Relaxed structures: Pm-3m Ca3SnO(110) on F-43m BeTe(110)

2 cells of Ca3SnO(110) on 3 of BeTe(110), with [1-10] along [1-1-2]; the film is strained by +1.7% and +1.7% in the plane and −0.6% along its normal. The learned potential PET-MAD placed the film on the substrate, for up to three pairs of terminations. DFT then relaxed up to 6 Å on each side of the interface, with the rest of the substrate held and the rest of the film rigid, and the same atoms of each slab alone.

The interface (30 Be, 42 Ca, 14 O, 14 Sn and 30 Te atoms), relaxed in r2SCAN+rVV10:
130
Lattice="3.9915 5.6448 0 -7.983 5.6448 0 0 0 56" pbc="T T F"
Te 0.005 1.301 6.685
Te -3.986 6.946 6.685
Te 0.005 6.946 6.685
Be -1.99 2.413 7.326
Be -5.982 8.058 7.326
Be -1.99 8.058 7.326
Be 0.002 0.013 8.766
Te -5.985 4.237 8.849
Te -1.993 4.237 8.849
Te 1.998 4.237 8.849
Be -3.989 5.658 8.766
Be 0.002 5.658 8.766
Te 0.002 1.399 10.813
Be -1.994 2.812 10.84
Te -3.989 7.044 10.813
Te 0.002 7.044 10.813
Be -5.985 8.457 10.84
Be -1.994 8.457 10.84
Be 0 0 12.81
Te -5.987 4.234 12.81
Te -1.996 4.234 12.81
Te 1.996 4.234 12.81
Be -3.991 5.645 12.81
Be 0 5.645 12.81
Te 0 1.411 14.806
Be -1.996 2.822 14.806
Be 1.996 2.822 14.806
Te -3.991 7.056 14.806
Te 0 7.056 14.806
Be -1.996 8.467 14.806
Be 0 0 16.801
Te -5.987 4.234 16.801
Te -1.996 4.234 16.801
Te 1.996 4.234 16.801
Be -3.991 5.645 16.801
Be 0 5.645 16.801
Te 0 1.411 18.797
Be -1.996 2.822 18.797
Be 1.996 2.822 18.797
Te -3.991 7.056 18.797
Te 0 7.056 18.797
Be -1.996 8.467 18.797
Te 2.002 4.271 20.739
Be -7.954 5.634 20.732
Te -2.012 4.239 20.783
Te -5.978 4.266 20.766
Be -0.034 5.65 20.784
Be -3.992 5.696 20.853
Te 0.075 1.46 22.708
Be -2.064 2.744 22.687
Te -0.08 7.044 22.746
Be -5.887 8.493 22.666
Be -1.998 8.465 22.689
Te -3.969 7.064 22.941
Be -3.837 11.052 24.347
Te 1.908 4.593 24.566
Te -2.006 3.702 24.888
Te -1.909 9.746 24.852
Be -3.768 5.073 25.759
Ca -0.529 6.436 25.94
Be 0.1 3.421 25.969
Ca -4.53 8.402 26.425
Ca 2.548 5.887 27.732
O 0.399 7.226 27.844
Sn -3.397 5.978 27.953
Ca -1.519 8.889 27.968
O -3.632 9.989 27.996
Sn 0.61 3.025 28.137
Ca -2.463 3.053 29.32
Ca -6.534 5.929 29.451
Ca -0.482 5.898 29.492
Ca -4.507 8.762 29.676
O -1.528 4.463 31.213
Ca -3.522 5.835 31.209
Sn 2.449 5.89 31.21
Sn -1.507 8.705 31.221
Ca 0.43 3.044 31.282
O -5.524 7.266 31.258
Ca -2.534 3.043 32.893
Ca -6.526 5.866 32.893
Ca -0.538 5.866 32.893
Ca -4.53 8.688 32.893
Sn 0.459 3.043 34.583
Sn -3.532 5.866 34.583
Ca 2.455 5.866 34.583
O 0.459 7.277 34.583
Ca -1.536 8.688 34.583
O -3.532 10.099 34.583
Ca -2.534 3.043 36.273
Ca -6.526 5.866 36.273
Ca -0.538 5.866 36.273
Ca -4.53 8.688 36.273
Ca 0.459 3.043 37.963
O -1.536 4.455 37.963
Ca -3.532 5.866 37.963
Sn 2.455 5.866 37.963
O -5.528 7.277 37.963
Sn -1.536 8.688 37.963
Ca -2.534 3.043 39.653
Ca -6.526 5.866 39.653
Ca -0.538 5.866 39.653
Ca -4.53 8.688 39.653
Sn 0.459 3.043 41.342
Sn -3.532 5.866 41.342
Ca 2.455 5.866 41.342
O 0.459 7.277 41.342
Ca -1.536 8.688 41.342
O -3.532 10.099 41.342
Ca -2.534 3.043 43.032
Ca -6.526 5.866 43.032
Ca -0.538 5.866 43.032
Ca -4.53 8.688 43.032
Ca 0.435 3.012 44.709
O -1.537 4.456 44.678
Ca -3.557 5.834 44.709
Sn 2.476 5.9 44.688
O -5.528 7.278 44.678
Sn -1.515 8.723 44.688
Ca -0.494 5.932 46.246
Ca -4.485 8.755 46.246
Ca -2.479 3.122 46.628
Ca -6.47 5.945 46.628
Sn 0.504 3.114 48.041
Sn -3.487 5.936 48.041
Ca 2.49 5.919 48.076
O 0.332 7.108 48.06
Ca -1.501 8.741 48.076
O -3.66 9.931 48.06
Ca -0.731 5.603 49.41
Ca -4.723 8.425 49.41

The strained slab of Pm-3m Ca3SnO(110) alone (42 Ca, 14 O and 14 Sn atoms), relaxed in r2SCAN+rVV10:
70
Lattice="3.9915 5.6448 0 -7.983 5.6448 0 0 0 36" pbc="T T F"
Ca -0.717 5.666 6.558
Ca -4.707 8.491 6.559
Sn 0.512 3.17 7.913
Sn -3.48 5.992 7.913
Ca 2.494 5.98 7.91
O 0.341 7.159 7.914
Ca -1.493 8.798 7.91
O -3.65 9.982 7.915
Ca -2.475 3.178 9.341
Ca -6.469 5.997 9.336
Ca -0.478 6.002 9.713
Ca -4.471 8.824 9.712
Sn 2.499 5.978 11.244
Sn -1.492 8.8 11.244
Ca 0.456 3.087 11.258
O -1.519 4.529 11.271
Ca -3.537 5.911 11.257
O -5.509 7.352 11.273
Ca -2.518 3.114 12.931
Ca -6.51 5.936 12.931
Ca -0.522 5.936 12.931
Ca -4.514 8.759 12.931
Sn 0.476 3.114 14.621
Sn -3.516 5.936 14.621
Ca 2.471 5.936 14.621
O 0.476 7.347 14.621
Ca -1.52 8.759 14.621
O -3.516 10.17 14.621
Ca -2.518 3.114 16.311
Ca -6.51 5.936 16.311
Ca -0.522 5.936 16.311
Ca -4.514 8.759 16.311
Ca 0.476 3.114 18.001
O -1.52 4.525 18.001
Ca -3.516 5.936 18.001
Sn 2.471 5.936 18.001
O -5.512 7.347 18.001
Sn -1.52 8.759 18.001
Ca -2.518 3.114 19.691
Ca -6.51 5.936 19.691
Ca -0.522 5.936 19.691
Ca -4.514 8.759 19.691
Sn 0.476 3.114 21.381
Sn -3.516 5.936 21.381
Ca 2.471 5.936 21.381
O 0.476 7.347 21.381
Ca -1.52 8.759 21.381
O -3.516 10.17 21.381
Ca -2.518 3.114 23.07
Ca -6.51 5.936 23.07
Ca -0.522 5.936 23.07
Ca -4.514 8.759 23.07
Ca 0.451 3.082 24.747
O -1.521 4.526 24.716
Ca -3.541 5.904 24.747
Sn 2.492 5.971 24.726
O -5.512 7.349 24.716
Sn -1.499 8.793 24.726
Ca -0.478 6.003 26.284
Ca -4.469 8.825 26.284
Ca -2.463 3.193 26.666
Ca -6.454 6.015 26.666
Sn 0.52 3.184 28.079
Sn -3.471 6.006 28.079
Ca 2.506 5.989 28.114
O 0.348 7.178 28.098
Ca -1.485 8.812 28.114
O -3.643 10.001 28.098
Ca -0.715 5.673 29.448
Ca -4.706 8.496 29.448
